Relaxed point defects in Be4SSe3 (P3m1)

Each is one defect in a periodic cell, named by the atoms that it adds and removes. Nearby atoms may have rearranged, and its site needn't be the most stable one. Unless it was free, the lattice is the bulk crystal's, which may come from another functional.

S in place of one Be atom (Be27S8Se21, charge -4), loosely relaxed in r2SCAN:
56
Lattice="-7.1803 -6.2183 0 -8.9753 3.1091 0 0 0 -11.836" pbc="T T T"
S -11.308 -4.503 -9.87
S -8.992 -0.41 -9.857
S -5.448 -1.29 -9.814
S -12.264 -1.055 -9.777
S -1.915 -0.85 -9.804
S -7.158 2.044 -9.773
S -8.918 -3.152 -9.675
S -6.56 -4.504 -9.409
Be -9.486 -5.039 -9.171
Be -7.042 -2.543 -9.199
Be -3.548 -2.108 -9.18
Be -10.317 -1.782 -9.169
Be -5.662 0.711 -9.165
Be -9.066 1.434 -9.17
Be -13.805 -2.251 -9.023
Be -7 -4.306 -7.411
Se -8.999 -5.205 -6.934
Se -10.674 -2.052 -6.866
Se -7.11 -2.111 -6.898
Se -3.539 -2.113 -6.872
Se -8.958 1.088 -6.857
Se -14.095 -2.198 -6.779
Se -5.38 0.939 -6.845
Be -10.736 -4.147 -6.125
Be -8.894 -1.067 -6.119
Be -5.35 -1.133 -6.08
Be -1.776 -1.018 -6.089
Be -12.434 -1.049 -6.011
Be -7.131 1.999 -6.025
Se -10.758 -4.151 -3.874
Se -5.363 -1.079 -3.851
Se -8.931 -1.034 -3.865
Se -1.792 -1.017 -3.861
Se -7.149 -4.163 -3.82
Se -12.517 -1.042 -3.796
Se -7.158 2.069 -3.823
Be -5.374 1.007 -3.091
Be -8.968 1.057 -3.09
Be -8.919 -5.138 -2.987
Be -10.718 -2.076 -3.038
Be -7.166 -2.134 -2.981
Be -3.555 -2.07 -3.049
Be -14.374 -2.04 -2.956
Se -5.446 0.984 -0.907
Se -9.013 1.14 -0.901
Se -9.033 -5.151 -0.825
Se -14.307 -2.057 -0.781
Se -10.707 -2.086 -0.826
Se -7.235 -2.055 -0.819
Se -3.592 -2.096 -0.84
Be -12.51 -1.106 -0.067
Be -5.459 -1.117 -0.106
Be -1.85 -0.937 -0.092
Be -7.17 2.119 -0.08
Be -10.855 -4.266 -0.044
Be -8.933 -0.908 -0.036

S in place of one Be atom (Be27S8Se21, charge -1, atomic moments summing to 0.7 μB), loosely relaxed in r2SCAN:
56
Lattice="-7.1803 -6.2183 0 -8.9753 3.1091 0 0 0 -11.836" pbc="T T T"
Be -5.378 -0.957 -11.827
Be -1.777 -0.953 -11.832
Be -8.988 -0.943 -11.822
S -14.368 -3.109 -9.969
S -7.358 -4.053 -9.828
S -12.372 -0.976 -9.831
S -10.845 -4.223 -9.726
S -9.062 -1.172 -9.717
S -5.286 -1.211 -9.725
S -1.741 -1.027 -9.72
S -7.185 1.111 -9.691
Be -8.981 -5.152 -9.094
Be -10.821 -2.155 -9.083
Be -3.496 -2.153 -9.082
Be -7.186 -2.135 -9.072
Be -9.117 0.808 -8.962
Be -5.262 0.77 -8.959
Se -8.968 -5.161 -6.836
Se -10.782 -2.073 -6.824
Se -3.581 -2.068 -6.825
Se -14.362 -2.045 -6.811
Se -7.181 -2.048 -6.825
Se -9.004 1.044 -6.771
Se -5.361 1.038 -6.77
Be -7.141 -4.15 -6.073
Be -12.606 -1.053 -6.065
Be -7.183 2.147 -6.068
Be -10.751 -4.137 -6.042
Be -8.99 -1.038 -6.043
Be -5.379 -1.038 -6.039
Be -1.816 -1.014 -6.046
Se -10.773 -4.094 -3.807
Se -7.21 -4.068 -3.838
Se -12.533 -0.965 -3.835
Se -8.972 -0.973 -3.804
Se -5.382 -0.985 -3.797
Se -1.791 -0.972 -3.811
Se -7.18 2.137 -3.814
Be -14.359 -1.954 -3.138
Be -8.977 -5.116 -3.041
Be -10.76 -2.014 -3.046
Be -7.183 -2.002 -3.034
Be -3.574 -2.005 -3.043
Be -8.967 1.117 -3.025
Be -5.392 1.108 -3.027
Se -14.364 -1.811 -0.966
Se -8.992 -5.097 -0.818
Se -10.751 -2.001 -0.828
Se -7.191 -1.931 -0.803
Se -3.566 -1.944 -0.82
Se -8.959 1.167 -0.785
Se -5.417 1.16 -0.789
Be -12.515 -0.921 -0.052
Be -7.191 2.401 -0.1
Be -10.79 -4.092 -0.005
Be -7.233 -4.012 -0.046

S in place of one Be atom (Be27S8Se21, charge -3, atomic moments summing to 0.7 μB), loosely relaxed in r2SCAN:
56
Lattice="-7.1803 -6.2183 0 -8.9753 3.1091 0 0 0 -11.836" pbc="T T T"
S -11.254 -4.497 -9.883
S -9.022 -0.431 -9.887
S -5.433 -1.288 -9.806
S -12.296 -1.054 -9.781
S -1.885 -0.872 -9.798
S -7.125 2.027 -9.775
S -8.926 -3.084 -9.709
S -6.598 -4.511 -9.409
Be -9.411 -5.055 -9.166
Be -7.024 -2.533 -9.173
Be -3.543 -2.114 -9.162
Be -10.374 -1.776 -9.152
Be -5.613 0.711 -9.142
Be -9.03 1.414 -9.132
Be -13.831 -2.255 -9.021
Be -7 -4.301 -7.39
Se -8.995 -5.2 -6.937
Se -10.677 -2.052 -6.872
Se -7.114 -2.107 -6.9
Se -3.536 -2.106 -6.87
Se -8.946 1.085 -6.853
Se -14.099 -2.193 -6.783
Se -5.366 0.937 -6.848
Be -10.734 -4.145 -6.124
Be -8.899 -1.068 -6.116
Be -5.349 -1.134 -6.077
Be -1.769 -1.018 -6.092
Be -12.437 -1.044 -6.016
Be -7.118 2 -6.026
Se -10.76 -4.15 -3.868
Se -8.938 -1.039 -3.863
Se -1.791 -1.013 -3.856
Se -7.148 -4.169 -3.826
Se -5.371 -1.087 -3.845
Se -12.529 -1.042 -3.802
Se -7.158 2.066 -3.821
Be -10.734 -2.073 -3.053
Be -3.559 -2.072 -3.055
Be -5.375 0.998 -3.097
Be -8.967 1.052 -3.098
Be -8.914 -5.13 -3.021
Be -7.18 -2.141 -3.004
Be -14.375 -2.05 -2.961
Se -5.445 0.951 -0.901
Se -9.01 1.145 -0.898
Se -9.044 -5.129 -0.834
Se -14.34 -2.064 -0.778
Se -10.738 -2.088 -0.836
Se -3.587 -2.091 -0.839
Se -7.261 -2.049 -0.826
Be -12.533 -1.095 -0.06
Be -5.44 -1.137 -0.08
Be -8.968 -0.904 -0.063
Be -1.827 -0.936 -0.073
Be -7.157 2.116 -0.071
Be -10.86 -4.227 -0.04

Be in place of one S atom (Be29S6Se21, charge +4), relaxed in r2SCAN:
56
Lattice="-7.1803 -6.2183 0 -8.9753 3.1091 0 0 0 -11.836" pbc="T T T"
S -10.811 -4.121 -9.813
S -12.497 -1.05 -9.81
S -1.833 -1.082 -9.811
S -8.997 -0.984 -9.81
S -5.34 -1.028 -9.81
S -7.175 2.017 -9.811
Be -13.805 -2.4 -9.089
Be -10.721 -2.056 -9.104
Be -3.597 -2.126 -9.104
Be -7.174 -1.434 -9.078
Be -2.355 0.72 -9.082
Be -5.38 1.028 -9.139
Be -9.01 1.068 -9.103
Be -7.19 -4.139 -7.733
Se -8.938 -5.158 -6.93
Se -14.399 -2.052 -6.928
Se -10.808 -2.069 -6.889
Se -7.185 -2.099 -6.92
Se -3.572 -2.046 -6.89
Se -8.968 1.004 -6.889
Se -5.391 1.045 -6.896
Be -10.84 -4.088 -6.063
Be -1.752 -1.12 -6.063
Be -12.522 -0.959 -6.061
Be -9.073 -1.044 -6.061
Be -5.301 -1.01 -6.062
Be -7.212 1.974 -6.059
Be -7.164 -4.151 -5.708
Se -10.766 -4.148 -3.881
Se -12.563 -1.043 -3.877
Se -8.971 -1.041 -3.875
Se -5.384 -1.044 -3.878
Se -1.793 -1.043 -3.878
Se -7.18 2.07 -3.877
Se -7.175 -4.151 -3.67
Be -9.042 -5.224 -3.067
Be -14.284 -2.112 -3.059
Be -10.759 -2.073 -3.107
Be -3.591 -2.078 -3.107
Be -7.175 -1.992 -3.06
Be -8.972 1.044 -3.106
Be -5.379 1.037 -3.119
Se -10.764 -2.07 -0.875
Se -3.591 -2.077 -0.874
Se -8.979 1.043 -0.873
Se -5.382 1.035 -0.888
Se -9.013 -5.2 -0.823
Se -14.327 -2.094 -0.814
Se -7.178 -2.033 -0.816
Be -7.184 -4.151 -0.645
Be -10.804 -4.131 -0.122
Be -1.802 -1.073 -0.12
Be -12.534 -1.03 -0.119
Be -9.002 -1.02 -0.118
Be -5.354 -1.025 -0.12
Be -7.179 2.029 -0.122

Be in place of one S atom (Be29S6Se21, charge -2), loosely relaxed in r2SCAN:
56
Lattice="-7.1803 -6.2183 0 -8.9753 3.1091 0 0 0 -11.836" pbc="T T T"
Be -7.15 -4.151 -10.64
S -10.808 -4.135 -9.8
S -12.501 -1.065 -9.801
S -1.841 -1.074 -9.795
S -8.974 -0.984 -9.8
S -5.345 -1.001 -9.799
S -7.157 2.012 -9.804
Be -14.388 -2.059 -9.382
Be -8.924 -5.148 -9.338
Be -7.165 -2.128 -9.337
Be -10.726 -2.069 -9.176
Be -3.601 -2.103 -9.174
Be -5.372 1.038 -9.172
Be -8.993 1.058 -9.178
Be -7.147 -4.16 -8.833
Se -8.972 -5.175 -6.904
Se -14.389 -2.058 -6.917
Se -10.775 -2.069 -6.883
Se -7.186 -2.08 -6.904
Se -3.597 -2.071 -6.883
Se -8.981 1.041 -6.885
Se -5.393 1.043 -6.878
Be -10.766 -4.153 -6.104
Be -12.59 -1.046 -6.113
Be -8.972 -1.046 -6.105
Be -5.403 -1.048 -6.104
Be -1.8 -1.031 -6.105
Be -7.193 2.086 -6.111
Be -7.194 -4.148 -6.05
Se -10.763 -4.153 -3.858
Se -12.577 -1.048 -3.862
Se -8.969 -1.044 -3.857
Se -5.394 -1.048 -3.857
Se -1.799 -1.033 -3.857
Se -7.185 2.08 -3.861
Se -7.183 -4.15 -3.819
Be -10.769 -2.07 -3.08
Be -3.589 -2.076 -3.078
Be -8.977 1.04 -3.079
Be -5.386 1.039 -3.087
Be -8.974 -5.18 -2.988
Be -14.362 -2.07 -2.988
Be -7.179 -2.075 -2.989
Se -10.748 -2.072 -0.866
Se -3.601 -2.09 -0.863
Se -5.387 1.038 -0.875
Se -8.986 1.055 -0.863
Se -8.958 -5.17 -0.771
Se -14.38 -2.063 -0.765
Se -7.177 -2.095 -0.769
Be -10.765 -4.171 -0.075
Be -12.564 -1.08 -0.074
Be -8.946 -1.026 -0.072
Be -5.403 -1.039 -0.072
Be -1.828 -1.023 -0.069
Be -7.169 2.078 -0.074

Be in place of one S atom (Be29S6Se21, charge -4), loosely relaxed in r2SCAN:
56
Lattice="-7.1803 -6.2183 0 -8.9753 3.1091 0 0 0 -11.836" pbc="T T T"
Be -10.749 -4.16 -11.802
Be -12.585 -1.067 -11.8
Be -5.405 -1.053 -11.802
Be -8.945 -1.045 -11.805
Be -1.809 -1.01 -11.799
Be -7.181 2.088 -11.801
Be -7.166 -4.143 -11.722
Be -7.181 -4.148 -9.76
S -10.806 -4.13 -9.725
S -12.53 -1.065 -9.726
S -1.838 -1.061 -9.721
S -8.973 -0.999 -9.73
S -5.347 -1.014 -9.727
S -7.176 2.017 -9.729
Be -8.854 -5.097 -9.064
Be -7.176 -2.233 -9.067
Be -10.736 -2.061 -9.113
Be -3.598 -2.109 -9.107
Be -14.503 -2.001 -9.064
Be -5.381 1.035 -9.107
Be -9.003 1.051 -9.115
Be -7.193 -4.151 -7.915
Se -9.033 -5.204 -6.78
Se -14.304 -2.11 -6.782
Se -10.733 -2.067 -6.824
Se -3.6 -2.104 -6.821
Se -7.178 -2.007 -6.784
Se -5.388 1.033 -6.815
Se -8.998 1.068 -6.823
Be -10.765 -4.163 -6.063
Be -12.57 -1.089 -6.067
Be -5.401 -1.054 -6.066
Be -8.939 -1.025 -6.065
Be -1.827 -1.015 -6.065
Be -7.175 2.084 -6.064
Se -7.177 -4.151 -3.776
Se -10.781 -4.139 -3.797
Se -12.558 -1.042 -3.801
Se -8.977 -1.038 -3.8
Se -5.367 -1.037 -3.801
Se -1.796 -1.047 -3.797
Se -7.183 2.054 -3.798
Be -8.935 -5.154 -3.012
Be -14.395 -2.055 -3.012
Be -10.769 -2.064 -3.016
Be -7.169 -2.115 -3.017
Be -3.58 -2.076 -3.015
Be -8.977 1.032 -3.017
Be -5.383 1.038 -3.015
Se -8.977 -5.176 -0.805
Se -14.354 -2.077 -0.808
Se -10.758 -2.067 -0.784
Se -7.175 -2.061 -0.814
Se -3.593 -2.079 -0.783
Se -8.983 1.048 -0.785
Se -5.383 1.042 -0.785

Be in place of one S atom (Be29S6Se21, charge +3, atomic moments summing to 0.4 μB), relaxed in r2SCAN:
56
Lattice="-7.1803 -6.2183 0 -8.9753 3.1091 0 0 0 -11.836" pbc="T T T"
S -10.788 -4.134 -9.795
S -1.816 -1.059 -9.796
S -12.529 -1.04 -9.795
S -8.993 -1.004 -9.796
S -5.356 -1.029 -9.797
S -7.174 2.043 -9.793
Be -9.337 -5.388 -9.083
Be -13.991 -2.287 -9.081
Be -10.743 -2.065 -9.107
Be -3.595 -2.1 -9.108
Be -7.178 -1.632 -9.078
Be -5.379 1.029 -9.126
Be -8.993 1.062 -9.106
Be -7.189 -4.157 -7.968
Se -8.951 -5.169 -6.897
Se -14.389 -2.063 -6.897
Se -10.805 -2.069 -6.881
Se -7.18 -2.095 -6.9
Se -3.573 -2.047 -6.882
Se -8.962 1.007 -6.881
Se -5.387 1.04 -6.885
Be -10.829 -4.097 -6.065
Be -9.053 -1.051 -6.072
Be -1.753 -1.111 -6.068
Be -12.536 -0.972 -6.069
Be -5.318 -1.02 -6.066
Be -7.202 1.99 -6.061
Be -7.179 -4.151 -5.848
Se -10.768 -4.148 -3.869
Se -12.56 -1.039 -3.873
Se -8.976 -1.042 -3.874
Se -5.382 -1.045 -3.87
Se -1.791 -1.048 -3.872
Se -7.181 2.065 -3.866
Se -7.177 -4.151 -3.754
Be -9.019 -5.212 -3.087
Be -14.306 -2.099 -3.083
Be -10.762 -2.073 -3.096
Be -3.588 -2.076 -3.094
Be -7.178 -2.018 -3.081
Be -8.972 1.038 -3.093
Be -5.38 1.034 -3.105
Se -10.769 -2.072 -0.861
Se -3.589 -2.074 -0.859
Se -8.977 1.039 -0.858
Se -5.385 1.038 -0.871
Se -9.009 -5.196 -0.835
Se -14.33 -2.09 -0.83
Se -7.179 -2.039 -0.826
Be -7.184 -4.152 -0.593
Be -10.798 -4.134 -0.092
Be -1.796 -1.065 -0.093
Be -12.542 -1.027 -0.091
Be -9.002 -1.029 -0.093
Be -5.358 -1.028 -0.095
Be -7.182 2.038 -0.092

Be in place of one S atom (Be29S6Se21, charge -1, atomic moments summing to 0.5 μB), loosely relaxed in r2SCAN:
56
Lattice="-7.1803 -6.2183 0 -8.9753 3.1091 0 0 0 -11.836" pbc="T T T"
Be -10.756 -4.112 -11.834
Be -7.181 -3.786 -11.569
S -9.01 -0.995 -9.815
S -5.327 -1.016 -9.819
S -10.764 -4.178 -9.733
S -12.566 -1.106 -9.735
S -1.833 -1.116 -9.743
S -7.156 1.989 -9.745
Be -7.167 -2.069 -9.645
Be -7.18 -4.199 -9.433
Be -8.96 -5.323 -9.052
Be -3.592 -2.162 -9.124
Be -10.762 -2.11 -9.122
Be -8.982 1.028 -9.113
Be -5.359 1.018 -9.117
Be -14.384 -2.227 -9.049
Se -7.179 -2.199 -7.037
Se -10.769 -2.126 -6.852
Se -3.588 -2.135 -6.854
Se -9.002 -5.254 -6.803
Se -14.338 -2.148 -6.802
Se -8.972 0.992 -6.848
Se -5.392 0.978 -6.849
Be -8.94 -1.12 -6.155
Be -5.418 -1.13 -6.152
Be -10.777 -4.21 -6.057
Be -7.182 -4.214 -6.101
Be -12.564 -1.097 -6.055
Be -1.807 -1.094 -6.049
Be -7.176 2.016 -6.046
Se -8.974 -1.039 -3.886
Se -5.385 -1.038 -3.883
Se -10.76 -4.149 -3.813
Se -7.18 -4.138 -3.834
Se -12.57 -1.039 -3.809
Se -1.794 -1.025 -3.805
Se -7.183 2.086 -3.8
Be -10.763 -2.063 -3.062
Be -3.589 -2.062 -3.06
Be -7.178 -2.046 -3.107
Be -8.974 1.041 -3.063
Be -5.382 1.047 -3.065
Be -8.953 -5.148 -2.983
Be -14.379 -2.036 -2.984
Se -7.183 -1.915 -0.889
Se -10.779 -2.026 -0.832
Se -3.579 -2.02 -0.832
Se -8.983 1.122 -0.834
Se -5.38 1.128 -0.839
Se -8.917 -5.066 -0.718
Se -14.422 -1.955 -0.719
Be -9.014 -0.946 -0.069
Be -5.353 -0.948 -0.075
Be -12.576 -1.011 0.001
Be -1.797 -0.964 -0.005
Be -7.19 2.142 -0.005

Be in place of one S atom (Be29S6Se21, charge -3, atomic moments summing to 0.5 μB), loosely relaxed in r2SCAN:
56
Lattice="-7.1803 -6.2183 0 -8.9753 3.1091 0 0 0 -11.836" pbc="T T T"
Be -10.74 -4.161 -11.812
Be -12.587 -1.065 -11.815
Be -5.405 -1.054 -11.813
Be -8.951 -1.048 -11.821
Be -1.801 -1.018 -11.821
Be -7.172 2.079 -11.825
Be -7.149 -4.139 -11.73
S -10.751 -4.152 -9.723
Be -7.171 -4.107 -9.73
S -12.587 -1.081 -9.731
S -1.825 -1.09 -9.73
S -9.001 -1.015 -9.728
S -5.367 -1.035 -9.722
S -7.163 1.978 -9.735
Be -14.54 -2.177 -9.076
Be -10.772 -2.071 -9.106
Be -3.615 -2.124 -9.101
Be -9 1.018 -9.103
Be -5.352 1.01 -9.091
Be -8.845 -5.219 -9.043
Be -7.227 -2.151 -9.045
Be -7.2 -4.142 -7.782
Se -9.015 -5.182 -6.802
Se -14.324 -2.085 -6.821
Se -10.753 -2.052 -6.826
Se -3.598 -2.075 -6.823
Se -7.177 -1.981 -6.776
Se -8.991 1.064 -6.825
Se -5.382 1.059 -6.814
Be -10.763 -4.132 -6.057
Be -12.578 -1.05 -6.066
Be -1.801 -1.008 -6.064
Be -7.19 2.098 -6.063
Be -8.955 -1.023 -6.047
Be -5.394 -1.026 -6.047
Se -10.765 -4.134 -3.8
Se -7.174 -4.142 -3.794
Se -12.559 -1.037 -3.809
Se -8.974 -1.025 -3.799
Se -5.368 -1.026 -3.797
Se -1.794 -1.028 -3.806
Se -7.178 2.071 -3.807
Be -8.918 -5.141 -3.01
Be -10.765 -2.058 -3.024
Be -7.169 -2.11 -3.023
Be -3.578 -2.068 -3.026
Be -14.399 -2.042 -3.02
Be -8.974 1.046 -3.027
Be -5.375 1.049 -3.025
Se -8.958 -5.172 -0.793
Se -14.352 -2.08 -0.811
Se -10.762 -2.069 -0.787
Se -7.175 -2.06 -0.816
Se -3.59 -2.076 -0.789
Se -8.976 1.046 -0.792
Se -5.371 1.04 -0.79

Be in place of one Se atom (Be29S7Se20, charge +4), loosely relaxed in r2SCAN:
56
Lattice="-7.1803 -6.2183 0 -8.9753 3.1091 0 0 0 -11.836" pbc="T T T"
S -7.203 -4.213 -9.751
Be -14.365 -2.118 -9.757
S -5.394 -1.087 -9.77
S -10.757 -4.2 -9.739
S -12.556 -1.105 -9.749
S -9 -1.092 -9.745
S -1.789 -1.1 -9.742
S -7.193 2.018 -9.742
Be -7.289 -2.176 -9.223
Be -3.504 -2.177 -9.228
Be -5.373 1.108 -9.198
Be -8.987 -5.259 -9.123
Be -10.768 -2.144 -9.12
Be -8.988 0.978 -9.125
Be -5.396 -1.145 -7.803
Se -8.956 -5.237 -6.857
Se -10.808 -2.16 -6.854
Se -9.014 1.006 -6.865
Se -7.174 -2.117 -6.833
Se -3.615 -2.128 -6.829
Se -5.369 0.949 -6.823
Be -10.72 -4.21 -5.975
Be -9.054 -1.046 -6.011
Be -1.754 -1.028 -5.968
Be -7.513 -4.048 -5.86
Be -12.248 -0.955 -5.865
Be -7.231 1.516 -5.844
Be -5.363 -1.116 -5.713
Se -10.76 -4.211 -3.798
Se -7.188 -4.206 -3.779
Se -12.557 -1.099 -3.781
Se -8.977 -1.097 -3.819
Se -1.795 -1.099 -3.794
Se -7.178 1.998 -3.783
Se -5.386 -1.096 -3.647
Be -14.36 -2.13 -3.065
Be -8.993 -5.257 -3.006
Be -10.744 -2.148 -3.02
Be -7.219 -2.127 -2.998
Be -3.55 -2.132 -2.993
Be -8.993 0.967 -3.014
Be -5.356 1.021 -2.99
Se -8.986 -5.247 -0.801
Se -14.366 -2.133 -0.799
Se -10.769 -2.138 -0.811
Se -7.212 -2.138 -0.792
Se -3.573 -2.142 -0.791
Se -8.99 0.974 -0.805
Se -5.382 1.004 -0.784
Be -5.392 -1.104 -0.257
Be -7.216 -4.213 -0.063
Be -12.541 -1.109 -0.062
Be -7.205 1.978 -0.056
Be -10.755 -4.202 -0.032
Be -9.002 -1.091 -0.038
Be -1.785 -1.092 -0.035

Be in place of one Se atom (Be29S7Se20, charge -2), loosely relaxed in r2SCAN:
56
Lattice="-7.1803 -6.2183 0 -8.9753 3.1091 0 0 0 -11.836" pbc="T T T"
Be -7.173 -4.135 -11.809
S -10.764 -4.146 -9.767
S -12.566 -1.03 -9.759
S -9.011 -1.032 -9.755
S -5.379 -1.033 -9.759
S -1.803 -1.023 -9.772
S -7.183 2.03 -9.75
S -7.179 -4.141 -9.716
Be -8.97 -5.171 -9.054
Be -14.352 -2.101 -9.103
Be -10.79 -2.072 -9.083
Be -3.593 -2.063 -9.084
Be -7.196 -2.049 -9.089
Be -8.998 1.033 -9.084
Be -5.377 1.03 -9.08
Se -14.387 -2.111 -6.911
Se -7.222 -2.065 -6.891
Se -8.969 -5.168 -6.824
Se -10.812 -2.074 -6.844
Se -3.624 -2.081 -6.843
Se -9.006 1.029 -6.849
Se -5.393 1.028 -6.84
Be -12.653 -1.069 -6.081
Be -9.007 -1.059 -6.063
Be -5.446 -1.068 -6.062
Be -7.199 2.059 -6.067
Be -10.779 -4.156 -6.025
Be -7.16 -4.147 -5.964
Be -1.822 -1.041 -6.03
Be -6.463 -3.841 -4.05
Se -12.862 -1.053 -3.854
Se -10.71 -4.178 -3.837
Se -9.106 -1.07 -3.835
Se -5.497 -1.127 -3.831
Se -1.808 -1.023 -3.85
Se -7.178 1.959 -3.836
Be -10.926 -2.129 -3.13
Be -3.613 -2.068 -3.124
Be -9.046 0.994 -3.126
Be -5.347 0.99 -3.105
Be -7.89 -4.572 -3.047
Be -7.397 -2.29 -3.022
Be -14.746 -2.282 -2.946
Se -8.892 -5.124 -0.881
Se -10.794 -2.064 -0.857
Se -3.593 -2.061 -0.841
Se -7.203 -2.042 -0.76
Se -8.978 1.035 -0.84
Se -5.357 1.039 -0.835
Se -14.352 -2.103 -0.74
Be -10.718 -4.148 -0.074
Be -1.779 -0.989 -0.082
Be -12.563 -1.04 -0.038
Be -8.999 -1.03 -0.033
Be -5.392 -1.031 -0.042
Be -7.17 2.04 -0.021

Be in place of one Se atom (Be29S7Se20, charge -4), loosely relaxed in r2SCAN:
56
Lattice="-7.1803 -6.2183 0 -8.9753 3.1091 0 0 0 -11.836" pbc="T T T"
Be -7.018 -4.246 -11.807
Be -7.187 2.27 -11.821
Be -14.321 -2.045 -10.809
S -10.834 -4.153 -9.741
S -7.333 -4.06 -9.707
S -5.362 -1.087 -9.742
S -12.453 -0.978 -9.72
S -8.986 -1.034 -9.736
S -1.777 -0.993 -9.737
S -7.186 1.917 -9.711
Be -8.997 -5.106 -9.102
Be -7.221 -2.093 -9.103
Be -3.534 -2.104 -9.113
Be -10.789 -2.04 -9.103
Be -8.943 1.031 -9.101
Be -5.443 0.993 -9.108
Se -8.986 -5.175 -6.812
Se -14.365 -2.069 -6.81
Se -10.771 -2.078 -6.814
Se -7.182 -2.059 -6.812
Se -3.588 -2.071 -6.82
Se -8.986 1.041 -6.813
Se -5.391 1.035 -6.817
Be -10.776 -4.157 -6.034
Be -7.139 -4.172 -6.025
Be -12.615 -1.071 -6.022
Be -8.982 -1.038 -6.033
Be -5.381 -1.035 -6.038
Be -1.807 -1.039 -6.035
Be -7.188 2.123 -6.023
Se -10.775 -4.144 -3.798
Se -7.174 -4.146 -3.809
Se -12.575 -1.042 -3.805
Se -8.97 -1.037 -3.799
Se -5.377 -1.044 -3.8
Se -1.789 -1.029 -3.796
Se -7.179 2.079 -3.806
Be -8.952 -5.152 -2.996
Be -10.788 -2.05 -3.003
Be -7.174 -2.092 -2.993
Be -3.574 -2.094 -2.999
Be -5.408 1.045 -3.001
Be -8.949 1.055 -2.998
Be -14.365 -2.072 -2.82
Se -8.971 -5.139 -0.795
Be -14.365 -2.06 -0.808
Se -10.769 -2.063 -0.8
Se -7.179 -2.061 -0.795
Se -3.553 -2.074 -0.797
Se -8.972 1.05 -0.796
Se -5.406 1.026 -0.802
Be -5.363 -1.054 -0.05
Be -10.803 -4.15 -0.049
Be -12.708 -1.131 -0.017
Be -8.974 -1.03 -0.046
Be -1.779 -1.002 -0.039

Be in place of one Se atom (Be29S7Se20, charge +3, atomic moments summing to 0.3 μB), relaxed in r2SCAN:
56
Lattice="-7.1803 -6.2183 0 -8.9753 3.1091 0 0 0 -11.836" pbc="T T T"
S -5.392 -1.087 -9.766
S -10.747 -4.199 -9.734
S -7.194 -4.216 -9.74
S -12.562 -1.109 -9.737
S -8.999 -1.093 -9.731
S -1.794 -1.101 -9.739
S -7.192 2.021 -9.725
Be -14.363 -2.119 -9.565
Be -7.282 -2.174 -9.174
Be -3.51 -2.178 -9.173
Be -5.364 1.107 -9.17
Be -8.978 -5.266 -9.081
Be -10.769 -2.147 -9.074
Be -8.995 0.978 -9.091
Be -5.408 -1.11 -7.787
Se -8.891 -5.237 -6.834
Se -3.646 -2.16 -6.818
Se -10.857 -2.13 -6.827
Se -7.169 -2.139 -6.818
Se -8.996 1.018 -6.846
Se -5.369 0.976 -6.822
Be -10.672 -4.196 -6.013
Be -7.14 -4.231 -5.982
Be -12.612 -1.143 -5.979
Be -1.777 -1.051 -6.006
Be -9.064 -1.039 -6.021
Be -7.223 1.843 -5.939
Be -5.393 -1.1 -5.723
Se -10.756 -4.21 -3.819
Se -7.164 -4.218 -3.819
Se -12.583 -1.112 -3.815
Se -8.981 -1.097 -3.826
Se -1.799 -1.101 -3.815
Se -7.179 2.015 -3.8
Se -5.389 -1.097 -3.653
Be -8.974 -5.249 -3.037
Be -7.224 -2.151 -3.019
Be -3.552 -2.155 -3.017
Be -14.361 -2.126 -3.029
Be -10.766 -2.137 -3.046
Be -8.985 0.972 -3.035
Be -5.366 1.027 -3.012
Se -8.983 -5.245 -0.811
Se -14.367 -2.133 -0.788
Se -10.77 -2.135 -0.815
Se -7.212 -2.138 -0.796
Se -3.575 -2.144 -0.796
Se -8.984 0.976 -0.808
Se -5.384 1.003 -0.789
Be -5.394 -1.103 -0.239
Be -10.755 -4.201 -0.029
Be -7.207 -4.217 -0.049
Be -12.552 -1.112 -0.048
Be -9.002 -1.09 -0.027
Be -1.789 -1.093 -0.033
Be -7.203 1.992 -0.04

Be in place of one Se atom (Be29S7Se20, charge -1, atomic moments summing to 0.5 μB), loosely relaxed in r2SCAN:
56
Lattice="-7.1803 -6.2183 0 -8.9753 3.1091 0 0 0 -11.836" pbc="T T T"
Be -7.177 -4.145 -11.827
S -10.768 -4.135 -9.765
S -12.567 -1.025 -9.751
S -8.998 -1.028 -9.776
S -5.381 -1.028 -9.773
S -1.796 -1.025 -9.754
S -7.181 -4.121 -9.733
S -7.179 2.054 -9.735
Be -8.972 -5.157 -9.079
Be -14.363 -2.069 -9.09
Be -10.783 -2.061 -9.087
Be -3.591 -2.058 -9.088
Be -7.191 -2.03 -9.109
Be -8.984 1.041 -9.092
Be -5.374 1.042 -9.086
Se -14.407 -2.046 -6.87
Se -7.206 -1.99 -6.901
Se -8.989 1.069 -6.851
Se -8.964 -5.134 -6.846
Se -10.817 -2.044 -6.838
Se -3.601 -2.043 -6.838
Se -5.379 1.078 -6.84
Be -12.648 -1.027 -6.059
Be -9.014 -1.015 -6.09
Be -5.41 -1.009 -6.078
Be -1.793 -0.995 -6.059
Be -7.19 2.101 -6.066
Be -10.752 -4.128 -6.033
Be -7.205 -4.022 -6.043
Be -6.766 -4.039 -3.994
Se -9.078 -1.063 -3.862
Se -10.607 -4.177 -3.82
Se -12.862 -1.059 -3.82
Se -5.416 -1.029 -3.849
Se -1.756 -1.032 -3.832
Se -7.132 1.976 -3.827
Be -7.258 -2.134 -3.173
Be -10.894 -2.117 -3.11
Be -3.624 -2.073 -3.091
Be -8.972 0.974 -3.094
Be -5.278 1.029 -3.077
Be -8.309 -5.186 -3.027
Be -14.761 -2.336 -2.868
Se -10.788 -2.078 -0.852
Se -7.189 -2.087 -0.86
Se -8.922 -5.179 -0.822
Se -3.584 -2.078 -0.837
Se -8.966 1.021 -0.832
Se -5.362 1.026 -0.827
Se -14.36 -2.111 -0.725
Be -10.75 -4.157 -0.055
Be -8.977 -1.059 -0.059
Be -5.395 -1.056 -0.058
Be -12.556 -1.047 -0.029
Be -1.782 -1.037 -0.04
Be -7.169 2.031 -0.001
